Relaxed point defects in Tm2BeO4 (Pnma)

Each is one defect in a periodic cell, named by the atoms that it adds and removes. Nearby atoms may have rearranged, and its site needn't be the most stable one. Unless it was free, the lattice is the bulk crystal's, which may come from another functional.

One interstitial H atom (Be12HO48Tm24, charge +1), loosely relaxed in r2SCAN:
85
Lattice="0 0 9.8134 10.2155 0 0 0 10.3447 0" pbc="T T T"
O 2.668 0.848 0.156
O 2.54 4.275 0.218
O 2.526 7.753 0.18
Tm 3.936 2.575 0.91
Tm 3.9 6.032 0.861
Tm 3.95 9.468 0.914
O 9.832 2.614 1.044
O 5.311 0.851 1.104
O 5.267 4.33 1.096
Be 8.27 2.605 1.192
O 5.257 7.729 1.201
Be 8.237 6.029 1.269
Be 8.214 9.468 1.261
Tm 0.876 0.814 1.359
O 9.76 6.023 1.583
O 9.733 9.456 1.589
Tm 0.911 4.281 1.768
Tm 0.962 7.739 1.801
O 2.165 2.464 2.426
O 2.274 6.008 2.412
O 2.227 9.525 2.351
O 7.518 2.6 2.545
O 7.356 6.059 2.539
O 7.345 9.47 2.533
Tm 6.065 0.858 3.108
Tm 6.051 4.337 3.1
O 4.645 2.592 3.313
Tm 5.993 7.754 3.278
H 0.966 1.763 3.429
O 4.629 9.536 3.371
O 4.659 5.983 3.494
Be 3.096 9.528 3.636
O 0.247 1.099 3.67
Be 3.134 2.555 3.654
Be 3.122 6.001 3.706
O 0.113 4.209 3.81
O 0.194 7.768 3.815
Tm 9.057 6.042 4.004
Tm 9.04 9.461 3.981
Tm 8.883 2.656 4.323
O 7.751 7.805 4.701
O 7.672 0.829 4.751
O 7.601 4.365 4.773
O 2.579 2.576 5.076
O 2.524 6.02 5.113
O 2.558 9.499 5.068
Tm 1.257 0.863 5.777
Tm 1.179 4.308 5.834
Tm 1.181 7.761 5.794
O 10.041 6.028 6.002
O 5.491 7.765 6.03
O 10.071 9.561 5.981
Be 7.053 7.776 6.072
Be 7.092 0.845 6.174
O 10.108 2.528 6.172
Be 7.062 4.333 6.201
O 5.558 0.867 6.425
O 5.546 4.299 6.478
Tm 4.175 6.05 6.645
Tm 4.163 2.593 6.718
Tm 4.191 9.454 6.654
O 2.783 0.844 7.304
O 2.839 4.311 7.322
O 2.848 7.768 7.298
O 7.972 0.89 7.443
O 7.965 4.274 7.447
O 7.838 7.762 7.402
Tm 9.252 6.03 8.015
Tm 9.236 9.476 8.006
Tm 9.314 2.591 8.261
O 0.453 4.368 8.335
O 0.43 7.767 8.266
Be 1.998 0.81 8.611
Be 1.979 4.321 8.609
Be 1.964 7.763 8.572
O 0.432 0.756 8.677
O 4.907 2.573 8.728
O 4.96 6.09 8.683
O 4.976 9.423 8.689
Tm 6.28 0.859 8.926
Tm 6.267 4.307 8.922
Tm 6.338 7.747 9.091
O 7.565 2.588 9.646
O 7.697 9.486 9.648
O 7.699 6.018 9.656

One interstitial H atom (Be12HO48Tm24, charge -1), relaxed in r2SCAN:
85
Lattice="0 0 9.8134 10.2155 0 0 0 10.3447 0" pbc="T T T"
O 2.516 0.863 0.175
O 2.529 4.301 0.174
O 2.529 7.77 0.174
Tm 3.905 2.58 0.867
Tm 3.907 6.036 0.857
Tm 3.905 9.491 0.868
H 8.056 0.863 1.036
O 5.238 4.309 1.086
O 5.238 7.762 1.086
O 5.196 0.863 1.247
Be 8.225 2.365 1.245
Be 8.244 6.036 1.186
Be 8.224 9.705 1.245
O 9.788 6.036 1.386
O 9.772 2.608 1.572
O 9.772 9.463 1.572
Tm 0.908 0.863 1.763
Tm 0.924 4.312 1.763
Tm 0.924 7.76 1.763
O 2.275 2.588 2.398
O 2.276 6.036 2.395
O 2.275 9.484 2.398
O 7.406 6.035 2.482
O 7.34 2.596 2.556
O 7.34 9.473 2.556
Tm 6.057 4.306 3.103
Tm 6.056 7.764 3.103
Tm 6.011 0.863 3.306
O 4.668 6.035 3.432
O 4.652 2.639 3.455
O 4.652 9.431 3.454
Be 3.128 2.605 3.687
Be 3.139 6.036 3.676
Be 3.127 9.466 3.687
O 0.18 0.863 3.791
O 0.165 4.339 3.795
O 0.165 7.732 3.794
Tm 9.034 2.593 3.985
Tm 9.034 9.478 3.985
Tm 9.012 6.035 4.054
O 7.741 0.863 4.745
O 7.645 4.328 4.709
O 7.646 7.742 4.71
O 2.544 2.587 5.1
O 2.551 6.036 5.09
O 2.545 9.484 5.1
Tm 1.165 0.863 5.762
Tm 1.173 4.309 5.776
Tm 1.173 7.763 5.775
O 5.459 0.863 5.975
O 10.039 2.59 6.009
O 10.052 6.036 6.038
O 10.038 9.481 6.009
Be 7.024 0.863 6.103
Be 7.064 4.325 6.112
Be 7.063 7.746 6.113
O 5.536 4.307 6.392
O 5.536 7.764 6.392
Tm 4.183 2.559 6.672
Tm 4.155 6.035 6.664
Tm 4.183 9.513 6.673
O 2.807 0.864 7.309
O 2.826 4.298 7.303
O 2.826 7.773 7.303
O 7.935 4.34 7.377
O 7.934 7.731 7.378
O 7.796 0.863 7.453
Tm 9.229 2.607 8.017
Tm 9.229 9.465 8.017
Tm 9.262 6.035 8.066
O 0.388 0.863 8.341
O 0.425 4.293 8.325
O 0.424 7.778 8.326
Be 1.929 0.863 8.582
Be 1.957 4.297 8.577
Be 1.956 7.774 8.577
O 5.01 2.492 8.695
O 4.903 6.036 8.686
O 5.01 9.579 8.695
Tm 6.28 4.306 8.91
Tm 6.28 7.766 8.912
Tm 6.477 0.863 9.284
O 7.699 2.776 9.627
O 7.631 6.036 9.6
O 7.7 9.295 9.628

One interstitial H atom (Be12HO48Tm24, atomic moments summing to 0.7 μB), relaxed in r2SCAN:
85
Lattice="0 0 9.8134 10.2155 0 0 0 10.3447 0" pbc="T T T"
O 2.568 0.862 0.199
O 2.558 4.307 0.197
O 2.558 7.761 0.197
Tm 3.931 2.587 0.89
Tm 3.922 6.034 0.879
Tm 3.931 9.482 0.89
O 5.284 0.862 1.13
O 5.269 4.316 1.141
O 5.269 7.753 1.138
H 7.958 0.862 1.204
Be 8.259 2.569 1.24
Be 8.251 6.035 1.247
Be 8.26 9.499 1.238
O 9.798 2.607 1.483
O 9.785 6.035 1.494
O 9.8 9.462 1.475
Tm 0.943 0.862 1.762
Tm 0.958 4.313 1.786
Tm 0.958 7.756 1.785
O 2.289 2.581 2.411
O 2.297 6.035 2.417
O 2.289 9.488 2.411
O 7.396 2.627 2.536
O 7.39 6.034 2.53
O 7.398 9.441 2.535
Tm 6.069 0.862 3.153
Tm 6.05 4.316 3.177
Tm 6.052 7.752 3.172
O 4.682 2.572 3.451
O 4.678 6.036 3.495
O 4.683 9.495 3.451
Be 3.148 2.579 3.694
Be 3.142 6.035 3.707
Be 3.149 9.489 3.694
O 0.168 0.861 3.793
O 0.176 4.31 3.809
O 0.176 7.761 3.809
Tm 9.045 6.035 4.045
Tm 9.045 2.591 4.053
Tm 9.044 9.477 4.057
O 7.671 0.862 4.732
O 7.681 4.316 4.738
O 7.677 7.753 4.738
O 2.566 2.585 5.105
O 2.551 6.035 5.113
O 2.566 9.484 5.104
Tm 1.199 0.862 5.771
Tm 1.19 4.311 5.796
Tm 1.19 7.758 5.796
O 10.065 2.579 6.042
O 10.059 6.035 6.038
O 10.066 9.49 6.044
Be 7.084 0.862 6.144
Be 7.083 4.313 6.141
Be 7.083 7.756 6.142
O 5.55 0.862 6.387
O 5.545 4.309 6.353
O 5.546 7.76 6.365
Tm 4.173 2.588 6.685
Tm 4.175 6.034 6.671
Tm 4.173 9.482 6.685
O 2.821 0.862 7.318
O 2.838 4.31 7.318
O 2.837 7.76 7.318
O 7.941 0.862 7.434
O 7.933 4.316 7.428
O 7.936 7.753 7.428
Tm 9.28 2.589 8.062
Tm 9.276 6.035 8.059
Tm 9.282 9.479 8.065
O 0.431 0.863 8.404
O 0.443 4.312 8.355
O 0.443 7.755 8.355
Be 1.971 0.862 8.608
Be 1.977 4.31 8.6
Be 1.977 7.759 8.6
O 4.96 2.587 8.712
O 4.95 6.034 8.703
O 4.959 9.484 8.712
Tm 6.302 0.862 8.959
Tm 6.299 4.319 8.968
Tm 6.297 7.751 8.963
O 7.672 2.632 9.633
O 7.673 6.036 9.646
O 7.67 9.437 9.632
